Relaxed structures: Al6S2OSe6

In Al6S2OSe6, every Al atom was replaced by Sc, Ga or In. Each began in the structure of Al6S2OSe6, and the atoms and the lattice relaxed within its symmetry.

Sc6S2OSe6 (Imm2), relaxed in PBEsol (VASP):
{"group": "Imm2", "cell": {"a": 11.973, "b": 12.408, "c": 5.923}, "sites": [["O", "2a", 0, 0, 0.1141], ["S", "4d", 0, 0.3263, 0.2332], ["Sc", "4c", 0.1459, 0, 0.0045], ["Sc", "8e", 0.1598, 0.3331, 0.0043], ["Se", "4c", 0.1694, 0.5, 0.7452], ["Se", "8e", 0.1586, 0.1673, 0.7402]]}

Sc6S2OSe6 (Imm2), relaxed in r2SCAN (VASP):
{"group": "Imm2", "cell": {"a": 12.107, "b": 12.614, "c": 6.111}, "sites": [["O", "2a", 0, 0, 0.1005], ["S", "4d", 0, 0.328, 0.2193], ["Sc", "4c", 0.1461, 0, 0.9999], ["Sc", "8e", 0.1613, 0.3333, 0.003], ["Se", "4c", 0.1776, 0.5, 0.7554], ["Se", "8e", 0.1635, 0.1678, 0.7491]]}

Ga6S2OSe6 (Imm2), relaxed in PBEsol (VASP):
{"group": "Imm2", "cell": {"a": 11.128, "b": 11.415, "c": 5.464}, "sites": [["Ga", "4c", 0.1438, 0, 0.0071], ["Ga", "8e", 0.158, 0.3337, 0.0087], ["O", "2a", 0, 0, 0.1574], ["S", "4d", 0, 0.3335, 0.2541], ["Se", "4c", 0.1645, 0.5, 0.7245], ["Se", "8e", 0.1514, 0.1681, 0.7237]]}

Ga6S2OSe6 (Imm2), relaxed in r2SCAN (VASP):
{"group": "Imm2", "cell": {"a": 11.223, "b": 11.484, "c": 5.551}, "sites": [["Ga", "4c", 0.1441, 0, 0.0057], ["Ga", "8e", 0.1586, 0.3337, 0.0073], ["O", "2a", 0, 0, 0.1473], ["S", "4d", 0, 0.3328, 0.2436], ["Se", "4c", 0.1688, 0.5, 0.7311], ["Se", "8e", 0.1554, 0.168, 0.7302]]}

In6S2OSe6 (Imm2), relaxed in PBEsol (VASP):
{"group": "Imm2", "cell": {"a": 11.91, "b": 12.218, "c": 5.615}, "sites": [["In", "4c", 0.1464, 0, 0.01], ["In", "8e", 0.1574, 0.3335, 0.0097], ["O", "2a", 0, 0, 0.1861], ["S", "4d", 0, 0.334, 0.2777], ["Se", "4c", 0.1556, 0.5, 0.7101], ["Se", "8e", 0.145, 0.1677, 0.7094]]}

In6S2OSe6 (Imm2), relaxed in r2SCAN (VASP):
{"group": "Imm2", "cell": {"a": 12.083, "b": 12.324, "c": 5.737}, "sites": [["In", "4c", 0.1465, 0, 0.009], ["In", "8e", 0.1574, 0.3333, 0.0084], ["O", "2a", 0, 0, 0.1706], ["S", "4d", 0, 0.3329, 0.2646], ["Se", "4c", 0.1611, 0.5, 0.7186], ["Se", "8e", 0.1503, 0.1675, 0.7173]]}

Ga6S2OSe6 (Imm2), held on the lattice of Al6S2OSe6, relaxed in HSE06 (VASP):
{"group": "Imm2", "cell": {"a": 11.226, "b": 11.465, "c": 5.614}, "sites": [["Ga", "4c", 0.1443, 0, 0.0051], ["Ga", "8e", 0.1589, 0.3337, 0.0073], ["O", "2a", 0, 0, 0.1392], ["S", "4d", 0, 0.3332, 0.2394], ["Se", "4c", 0.1705, 0.5, 0.7342], ["Se", "8e", 0.1565, 0.1681, 0.733]]}

Ga6S2OSe6 (Imm2), held on the lattice of Al6S2OSe6, relaxed in PBEsol (VASP):
{"group": "Imm2", "cell": {"a": 11.166, "b": 11.388, "c": 5.505}, "sites": [["Ga", "4c", 0.1437, 0, 0.0067], ["Ga", "8e", 0.1582, 0.3337, 0.009], ["O", "2a", 0, 0, 0.1544], ["S", "4d", 0, 0.3333, 0.2513], ["Se", "4c", 0.1657, 0.5, 0.7259], ["Se", "8e", 0.1522, 0.1682, 0.725]]}

Ga6S2OSe6 (Imm2), held on the lattice of Al6S2OSe6, relaxed in r2SCAN (VASP):
{"group": "Imm2", "cell": {"a": 11.224, "b": 11.453, "c": 5.586}, "sites": [["Ga", "4c", 0.1442, 0, 0.0054], ["Ga", "8e", 0.1587, 0.3337, 0.0074], ["O", "2a", 0, 0, 0.1456], ["S", "4d", 0, 0.3326, 0.242], ["Se", "4c", 0.1692, 0.5, 0.7321], ["Se", "8e", 0.1557, 0.168, 0.731]]}
